Relaxed structures from a DFT study of CH3NC(CH3)N adsorbed on Al-terminated RuAl(100)

They can include metastable forms and reference structures, such as a clean host or a free molecule. Learned potentials proposed many of the starting structures, and made any amorphous part.

A slab (Al48C3H6N2Ru36), relaxed in rev-vdW-DF2 with the first 48 atoms held:
95
Lattice="10.7907 0 0 -4.1503 9.9606 0 0 0 25" pbc="T T F"
Al 0 0 6
Al 4.15 0.83 6
Al 8.3 1.66 6
Al 1.66 2.49 6
Al 5.81 3.32 6
Al -0.83 4.15 6
Al 3.32 4.98 6
Al 7.471 5.81 6
Al 0.83 6.64 6
Al 4.98 7.471 6
Al -1.66 8.3 6
Al 2.49 9.131 6
Ru 2.075 0.415 7.496
Ru 6.225 1.245 7.496
Ru -0.415 2.075 7.496
Ru 3.735 2.905 7.496
Ru 7.886 3.735 7.496
Ru 1.245 4.565 7.496
Ru 5.395 5.395 7.496
Ru -1.245 6.225 7.496
Ru 2.905 7.056 7.496
Ru 7.055 7.886 7.496
Ru 0.415 8.716 7.496
Ru 4.565 9.546 7.496
Al 0 0 8.993
Al 4.15 0.83 8.993
Al 8.3 1.66 8.993
Al 1.66 2.49 8.993
Al 5.81 3.32 8.993
Al -0.83 4.15 8.993
Al 3.32 4.98 8.993
Al 7.471 5.81 8.993
Al 0.83 6.64 8.993
Al 4.98 7.471 8.993
Al -1.66 8.3 8.993
Al 2.49 9.131 8.993
Ru 2.075 0.415 10.489
Ru 6.225 1.245 10.489
Ru -0.415 2.075 10.489
Ru 3.735 2.905 10.489
Ru 7.886 3.735 10.489
Ru 1.245 4.565 10.489
Ru 5.395 5.395 10.489
Ru -1.245 6.225 10.489
Ru 2.905 7.056 10.489
Ru 7.055 7.886 10.489
Ru 0.415 8.716 10.489
Ru 4.565 9.546 10.489
Al 10.782 0.015 11.972
Al 4.124 0.839 11.962
Al 8.322 1.634 11.97
Al 1.672 2.5 11.992
Al 5.771 3.33 11.974
Al -0.791 4.153 11.976
Al 3.317 4.968 11.992
Al 7.457 5.846 11.954
Al 0.834 6.626 11.972
Al 4.978 7.463 11.983
Al -1.659 8.293 11.965
Al 2.505 9.11 11.959
Ru 6.221 1.242 13.43
Ru 7.888 3.753 13.379
Ru 2.075 0.412 13.533
Ru -1.243 6.195 13.548
Ru 2.912 7.049 13.529
Ru 7.048 7.916 13.502
Ru 0.414 8.709 13.508
Ru -0.442 2.092 13.556
Ru 3.768 2.905 13.597
Ru 1.227 4.556 13.58
Ru 5.414 5.349 13.605
Ru 4.559 9.56 13.573
Al 7.477 5.853 14.742
Al -0.005 0.026 14.807
Al 4.185 0.819 14.783
Al 1.656 2.479 14.803
Al 3.306 4.979 14.826
Al 0.835 6.647 14.794
Al 4.989 7.465 14.792
Al -1.663 8.286 14.781
Al 2.474 9.156 14.774
Al 8.238 1.71 14.863
Al 5.927 3.231 14.953
Al -0.868 4.115 14.958
N 7.412 2.855 16.197
N -1.474 4.054 16.831
C 8.064 3.633 17.071
H 0.289 4.942 17.519
C -0.735 4.758 17.876
H -1.183 5.736 18.126
H 6.313 3.731 18.303
C 7.338 4.117 18.302
H 7.314 5.221 18.335
H -0.668 4.163 18.802
H 7.842 3.781 19.222

A slab (Al48C3H6N2Ru36), relaxed in rev-vdW-DF2 with the first 48 atoms held:
95
Lattice="10.7907 0 0 -4.1503 9.9606 0 0 0 25" pbc="T T F"
Al 0 0 6
Al 4.15 0.83 6
Al 8.3 1.66 6
Al 1.66 2.49 6
Al 5.81 3.32 6
Al -0.83 4.15 6
Al 3.32 4.98 6
Al 7.471 5.81 6
Al 0.83 6.64 6
Al 4.98 7.471 6
Al -1.66 8.3 6
Al 2.49 9.131 6
Ru 2.075 0.415 7.496
Ru 6.225 1.245 7.496
Ru -0.415 2.075 7.496
Ru 3.735 2.905 7.496
Ru 7.886 3.735 7.496
Ru 1.245 4.565 7.496
Ru 5.395 5.395 7.496
Ru -1.245 6.225 7.496
Ru 2.905 7.056 7.496
Ru 7.055 7.886 7.496
Ru 0.415 8.716 7.496
Ru 4.565 9.546 7.496
Al 0 0 8.993
Al 4.15 0.83 8.993
Al 8.3 1.66 8.993
Al 1.66 2.49 8.993
Al 5.81 3.32 8.993
Al -0.83 4.15 8.993
Al 3.32 4.98 8.993
Al 7.471 5.81 8.993
Al 0.83 6.64 8.993
Al 4.98 7.471 8.993
Al -1.66 8.3 8.993
Al 2.49 9.131 8.993
Ru 2.075 0.415 10.489
Ru 6.225 1.245 10.489
Ru -0.415 2.075 10.489
Ru 3.735 2.905 10.489
Ru 7.886 3.735 10.489
Ru 1.245 4.565 10.489
Ru 5.395 5.395 10.489
Ru -1.245 6.225 10.489
Ru 2.905 7.056 10.489
Ru 7.055 7.886 10.489
Ru 0.415 8.716 10.489
Ru 4.565 9.546 10.489
Al 4.155 0.861 11.969
Al 8.294 1.652 11.977
Al 1.662 2.499 11.953
Al 5.804 3.316 11.976
Al -0.84 4.167 11.972
Al 3.326 4.981 11.977
Al 7.473 5.822 11.982
Al 0.838 6.608 11.954
Al 4.995 7.481 11.987
Al -1.69 8.281 11.971
Al 2.527 9.139 11.977
Al 6.604 9.947 11.972
Ru 2.062 0.413 13.437
Ru 0.425 8.702 13.385
Ru 6.198 1.219 13.549
Ru -0.425 2.083 13.522
Ru 7.882 3.743 13.528
Ru 1.247 4.54 13.5
Ru 5.397 5.394 13.532
Ru 3.731 2.889 13.568
Ru -1.24 6.279 13.594
Ru 2.903 7.083 13.552
Ru 7.088 7.902 13.589
Ru 4.543 9.544 13.584
Al 0.856 6.606 14.743
Al 0.014 0.022 14.791
Al 8.278 1.664 14.794
Al 1.657 2.453 14.781
Al 5.811 3.3 14.798
Al -0.825 4.167 14.786
Al 3.31 4.988 14.786
Al 7.466 5.811 14.815
Al 4.994 7.471 14.803
Al 4.109 0.762 14.865
Al -1.588 8.423 14.952
Al 2.442 9.151 14.961
N -0.366 9.344 16.195
N 1.854 8.971 16.831
C 0.536 8.876 17.07
H 3.819 8.873 17.537
C 2.807 8.606 17.876
H 2.801 7.523 18.095
H -1.042 8.082 18.283
C 0.05 8.155 18.304
H 0.486 7.142 18.369
H 2.613 9.148 18.816
H 0.348 8.69 19.22
